Relaxed point defects in K4IrO5 (I4)

Each is one defect in a periodic cell, named by the atoms that it adds and removes. Nearby atoms may have rearranged, and its site needn't be the most stable one. Unless it was free, the lattice is the bulk crystal's, which may come from another functional.

One O vacancy (Ir8K32O39), relaxed in r2SCAN:
79
Lattice="8.0391 -8.0391 0 -8.0391 -8.0391 0 0 24.1173 -10.7656" pbc="T T T"
K 1.591 11.252 -10.761
K -1.628 12.812 -10.759
K -4.842 14.456 -10.761
K 3.236 14.466 -10.759
K -3.281 17.676 -10.759
K 4.796 17.685 -10.761
K 1.582 19.329 -10.759
K -1.638 20.89 -10.761
Ir -0.023 8.032 -10.573
Ir -0.023 16.07 -10.544
O -0.023 8.032 -8.734
O -0.023 16.071 -8.697
O -2.231 4.598 -8.105
O 3.411 5.823 -8.105
K -5.655 8.825 -8.078
O -3.457 10.24 -8.105
O 4.579 10.239 -8.112
K 7.222 10.439 -8.078
O -5.854 11.469 -8.112
O 2.186 11.466 -8.105
O -2.23 12.633 -8.112
K 0.771 13.664 -8.078
O 3.415 13.863 -8.112
K -2.43 15.277 -8.078
K 0.768 5.666 -8.024
K -2.389 7.241 -8.024
K 2.343 8.823 -8.024
K -0.814 10.397 -8.024
Ir -4.042 12.051 -7.839
Ir 3.997 12.051 -7.839
O -4.042 4.012 -5.993
O 3.997 4.012 -5.993
O 0.572 -1.814 -5.429
O -1.83 -0.603 -5.429
O 1.783 0.588 -5.429
K -3.267 1.601 -5.391
K 4.79 1.605 -5.38
O -0.618 1.799 -5.429
K -6.449 3.22 -5.38
K 1.586 3.237 -5.391
K -1.635 4.805 -5.38
K 6.407 4.787 -5.391
K -4.818 6.423 -5.391
K 3.204 6.419 -5.38
O 0.574 6.205 -5.328
O -1.849 7.435 -5.328
Ir -0.022 8.032 -5.296
O 1.805 8.628 -5.328
O -0.619 9.859 -5.328
Ir -0.023 -0.008 -5.159
O -0.023 -0.007 -3.312
K 2.37 -7.22 -2.722
O -3.459 -5.84 -2.71
K -0.849 -5.654 -2.723
O 2.184 -4.61 -2.71
O -2.23 -3.45 -2.723
O 5.809 -3.444 -2.71
K -7.235 -2.4 -2.722
K 0.77 -2.407 -2.708
O -4.625 -2.214 -2.71
O 3.42 -2.214 -2.723
K -2.422 -0.801 -2.707
K 5.623 -0.834 -2.723
K 2.376 0.786 -2.708
O -3.466 2.199 -2.723
K -0.816 2.392 -2.708
O 2.184 3.435 -2.723
Ir -4.042 -4.027 -2.447
Ir 3.996 -4.027 -2.447
O -4.042 -4.027 -0.602
O 3.996 -4.027 -0.602
O -0.614 -14.274 -0.063
O 0.573 -9.847 -0.077
O -1.823 -8.643 -0.077
O 6.204 -8.637 -0.063
O -6.25 -7.456 -0.063
O 1.777 -7.45 -0.077
O -0.619 -6.247 -0.077
O 0.568 -1.82 -0.063
